Relaxed structures from a DFT study of interstitial F in amorphous In-Ga-Zn oxide (In:Ga:Zn = 3:2:1)

They can include metastable forms and reference structures, such as a clean host or a free molecule. Learned potentials proposed many of the starting structures, and made any amorphous part.

A periodic cell (FGa24In36O102Zn12, charge -1), relaxed in r2SCAN:
175
Lattice="13.0751 0 0 0 13.0751 0 0 0 13.0751" pbc="T T T"
O 10.058 2.949 0.039
In 7.776 7.385 0.325
O 11.678 0.384 0.392
In 8.203 1.966 0.478
In 12.17 2.378 0.65
O 6.074 2.467 0.727
Zn 12.572 7.432 0.729
O 1.101 1.216 0.797
O 4.141 6.06 0.849
Zn 2.168 2.945 0.925
In 9.371 4.739 0.875
O 5.997 8.558 0.881
O 1.063 11.607 0.884
O 7.322 5.399 0.974
In 7.128 12.07 1.05
O 10.687 11.133 1.087
O 0.379 3.85 1.232
O 3.159 9.049 1.266
In 5.53 4.436 1.4
O 3.566 0.021 1.479
Ga 4.487 7.724 1.571
In 12.585 10.319 1.582
Ga 9.598 9.599 1.676
O 8.903 0.478 1.771
O 11.159 8.399 1.796
Zn 4.8 1.415 2.02
O 3.799 3.265 2.15
Ga 1.772 12.992 2.085
O 0.563 6.855 2.263
O 8.523 8.005 2.326
O 8.01 10.699 2.259
O 8.557 3.219 2.44
O 10.846 5.074 2.417
In 10.847 12.922 2.361
O 6.333 0.241 2.532
Ga 3.34 10.29 2.672
O 11.66 1.995 2.847
In 13.013 4.968 2.866
O 5.143 10.55 2.931
In 6.769 9.079 2.997
O 12.796 12.564 3.093
In 10.198 6.987 3.215
O 5.362 7.514 3.232
Zn 10.316 3.373 3.368
O 2.362 11.673 3.405
O 1.614 1.302 3.463
In 8.024 0.971 3.632
O 5.655 4.658 3.562
O 0.046 9.739 3.56
O 10.148 10.11 3.597
Ga 3.578 4.244 3.846
Zn 7.628 4.379 3.784
O 1.759 4.513 3.752
In 1.189 7.913 3.835
O 2.935 9.011 3.961
Ga 12.905 1.292 4.067
Zn 8.628 11.187 4.158
O 8.865 5.768 4.312
In 5.41 12.02 4.325
O 9.819 12.908 4.253
O 4.595 0.875 4.375
Ga 5.421 6.31 4.635
Ga 11.493 9.462 4.579
Ga 2.851 1.321 4.774
O 11.474 7.657 4.809
In 0.676 11.527 4.758
O 7.394 2.546 4.891
O 7.392 9.751 4.871
O 12.261 4.987 4.957
O 3.736 5.767 5.04
O 7.279 12.559 5.043
O 10.28 2.741 5.201
O 3.475 3.005 5.318
O 0.216 2.552 5.55
O 12.622 0.145 5.617
Zn 1.41 4.151 5.567
Ga 3.153 9.62 5.672
In 5.47 2.184 5.816
O 1.3 7.391 5.77
O 11.945 10.63 5.941
Ga 11.732 3.532 5.992
O 6.566 6.244 6.024
O 4.342 11.072 5.952
O 2.223 0.293 6.148
In 10.708 12.542 6.16
Ga 8.72 2.66 6.253
In 8.672 6.352 6.312
O 1.603 10.399 6.271
In 12.547 6.539 6.431
Ga 8.099 9.714 6.547
O 4.048 8.329 6.585
O 8.64 4.306 6.923
O 9.121 8.303 6.901
O 9.209 11.225 6.914
Zn 0.639 1.113 6.981
In 2.938 6.503 6.977
O 8.945 1.045 7.08
O 5.576 0.392 7.196
O 1.165 5.117 7.189
In 7.464 12.523 7.208
O 6.138 3.07 7.503
O 10.616 6.258 7.498
In 3.575 12.464 7.45
O 6.828 10.499 7.645
Zn 6.287 5.048 7.66
In 0.074 10.024 7.673
O 11.646 3.737 7.781
In 5.059 9.562 7.894
O 12.809 7.931 8.046
O 4.403 5.4 8.098
O 11.061 12.924 8.243
In 10.589 8.072 8.57
O 0.512 1.736 8.75
In 9.747 4.613 8.676
O 7.754 5.942 8.714
In 0.425 3.886 8.792
O 3.607 10.805 8.761
O 0.866 11.72 8.776
O 3.519 0.844 8.925
O 2.614 7.4 8.942
O 11.41 10.021 8.878
Zn 9.929 11.279 8.912
Ga 9.696 1.003 9.003
In 5.461 1.673 8.966
O 5.621 8.018 9.159
O 8.369 12.685 9.274
O 9.423 2.71 9.448
O 2.39 3.642 9.547
Ga 3.988 4.517 9.638
Ga 7.308 7.38 9.716
O 8.856 8.445 9.734
In 12.615 0.108 9.771
In 0.772 7.303 9.941
Ga 2.132 10.934 9.897
Ga 4.078 7.478 10.048
O 5.177 3.28 10.242
O 0.232 5.336 10.261
In 2.406 1.792 10.399
O 1.036 9.431 10.353
O 10.346 4.929 10.598
O 11.585 7.762 10.607
O 5.929 0.523 10.679
O 10.73 0.792 10.677
O 7.1 10.6 10.845
Ga 7.306 12.443 10.822
O 4.167 5.855 10.946
O 9.988 10.75 10.931
In 12.047 9.795 11.038
Zn 10.582 2.944 11.085
O 1.103 0.428 11.155
Ga 8.607 9.536 11.22
O 3.971 8.728 11.411
O 6.992 7.856 11.489
O 12.372 11.764 11.543
Ga 10.921 6.31 11.578
O 2.713 11.188 11.631
F 7.629 2.658 11.707
O 12.515 3.026 11.709
Zn 5.555 2.259 11.85
Ga 0.339 4.612 12.04
O 1.766 7.159 12.012
O 3.673 1.596 12.085
In 5.706 9.571 12.066
In 10.357 12.402 12.202
Ga 3.016 5.883 12.414
In 2.108 9.231 12.411
O 8.227 12.89 12.42
O 2.153 4.276 12.457
In 3.852 12.677 12.529
Ga 0.381 12.865 12.73
O 12.253 5.864 12.774
O 9.598 6.473 12.87
O 5.535 11.5 12.922
O 0.004 9.171 12.962
O 8.749 9.299 13.031

A periodic cell (FGa24In36O102Zn12, charge -1), relaxed in HSE06:
175
Lattice="13.0751 0 0 0 13.0751 0 0 0 13.0751" pbc="T T T"
O 10.05 2.979 0.062
In 7.777 7.38 0.318
O 11.664 0.398 0.382
In 8.201 2.015 0.535
In 12.152 2.387 0.652
O 6.073 2.497 0.72
Zn 12.57 7.439 0.749
O 1.092 1.236 0.803
O 4.149 6.065 0.847
In 9.383 4.768 0.898
O 6 8.556 0.879
O 1.047 11.636 0.874
Zn 2.107 3.007 1.029
O 7.323 5.406 0.964
In 7.136 12.075 1.034
O 10.69 11.14 1.102
O 0.319 3.838 1.315
O 3.163 9.048 1.269
In 5.534 4.453 1.404
O 3.556 0.033 1.479
Ga 4.493 7.727 1.567
In 12.587 10.341 1.565
Ga 9.598 9.593 1.672
O 8.901 0.516 1.788
O 11.148 8.394 1.802
Zn 4.805 1.427 1.993
Ga 1.764 12.999 2.077
O 3.803 3.285 2.163
O 8.002 10.702 2.242
O 0.563 6.87 2.292
O 8.511 8.002 2.316
O 8.566 3.274 2.43
In 10.839 12.934 2.354
O 6.34 0.243 2.508
O 10.837 5.104 2.452
Ga 3.334 10.273 2.684
O 11.641 1.967 2.855
In 13.002 5.005 2.902
O 5.132 10.543 2.942
In 6.77 9.081 2.983
O 12.776 12.557 3.087
In 10.175 7.009 3.235
O 5.355 7.53 3.233
Zn 10.319 3.363 3.363
O 2.339 11.656 3.381
O 1.612 1.282 3.476
O 0.03 9.743 3.538
O 5.667 4.68 3.551
O 10.124 10.071 3.595
In 8.011 0.927 3.65
O 1.762 4.504 3.747
Zn 7.637 4.407 3.785
Ga 3.578 4.247 3.863
In 1.172 7.935 3.857
O 2.917 9.014 3.981
Ga 12.901 1.28 4.063
Zn 8.623 11.162 4.151
O 8.852 5.808 4.343
In 5.401 12.009 4.322
O 9.816 12.885 4.252
O 4.604 0.853 4.377
Ga 5.418 6.315 4.627
Ga 11.489 9.457 4.559
In 0.664 11.517 4.729
Ga 2.865 1.315 4.77
O 11.482 7.658 4.807
O 7.406 2.524 4.875
O 7.395 9.722 4.859
O 12.289 4.984 4.988
O 3.742 5.766 5.049
O 7.266 12.53 5.032
O 10.276 2.754 5.207
O 3.516 2.988 5.298
O 0.2 2.541 5.542
O 12.632 0.124 5.602
Zn 1.36 4.175 5.552
Ga 3.142 9.637 5.687
In 5.484 2.172 5.797
O 1.29 7.351 5.764
O 11.93 10.621 5.924
O 4.323 11.087 5.939
Ga 11.728 3.524 6.002
O 6.55 6.24 6.022
In 10.72 12.513 6.143
O 2.256 0.307 6.16
O 1.563 10.383 6.242
Ga 8.713 2.663 6.251
In 8.643 6.353 6.345
In 12.538 6.545 6.447
Ga 8.083 9.706 6.538
O 4.018 8.351 6.617
O 8.671 4.306 6.927
O 9.084 8.295 6.936
O 9.197 11.22 6.883
Zn 0.652 1.102 6.962
In 2.937 6.502 6.985
O 8.918 1.055 7.088
O 5.607 0.397 7.183
O 1.185 5.108 7.2
In 7.476 12.515 7.199
In 3.621 12.482 7.44
O 6.145 3.073 7.469
O 10.617 6.276 7.508
O 6.802 10.498 7.616
Zn 6.258 5.055 7.663
In 0.05 10.027 7.657
O 11.675 3.762 7.783
In 5.051 9.554 7.921
O 12.81 7.943 8.043
O 4.375 5.385 8.113
O 11.068 12.928 8.21
In 10.579 8.072 8.584
O 0.514 1.729 8.73
In 9.777 4.608 8.668
O 7.74 5.949 8.702
O 3.598 10.82 8.744
In 0.458 3.873 8.786
O 0.84 11.692 8.789
O 3.557 0.867 8.889
In 5.492 1.696 8.94
O 11.399 10.011 8.866
Zn 9.945 11.286 8.903
Ga 9.707 0.999 8.987
O 2.616 7.393 8.954
O 5.612 8.014 9.174
O 8.411 12.653 9.26
O 9.461 2.709 9.439
O 2.385 3.617 9.615
Ga 3.978 4.504 9.656
Ga 7.305 7.372 9.726
In 12.619 0.114 9.759
O 8.861 8.42 9.766
In 0.772 7.304 9.931
Ga 2.125 10.914 9.886
Ga 4.071 7.47 10.068
O 5.191 3.281 10.229
O 0.247 5.337 10.238
In 2.446 1.743 10.387
O 1.036 9.417 10.357
O 6.026 0.548 10.602
O 10.345 4.954 10.583
O 11.592 7.774 10.607
O 10.742 0.769 10.652
Ga 7.348 12.432 10.81
O 7.119 10.59 10.852
O 10.016 10.736 10.945
O 4.148 5.845 10.958
In 12.065 9.801 11.032
O 1.083 0.457 11.149
Zn 10.563 2.966 11.097
Ga 8.631 9.539 11.227
O 3.984 8.744 11.41
O 6.974 7.832 11.496
O 12.378 11.767 11.543
Ga 10.918 6.324 11.576
O 2.692 11.176 11.624
F 7.665 2.628 11.732
O 12.487 3.051 11.735
Zn 5.594 2.22 11.818
O 3.739 1.499 12.018
Ga 0.327 4.628 12.008
O 1.784 7.168 11.996
In 5.727 9.558 12.065
In 10.37 12.405 12.187
Ga 3.006 5.881 12.429
In 2.114 9.22 12.406
O 8.249 12.855 12.424
O 2.106 4.304 12.525
In 3.832 12.622 12.563
Ga 0.369 12.893 12.726
O 12.264 5.887 12.757
O 9.598 6.47 12.866
O 5.544 11.491 12.911
O 0.019 9.179 12.973
O 8.753 9.282 13.029
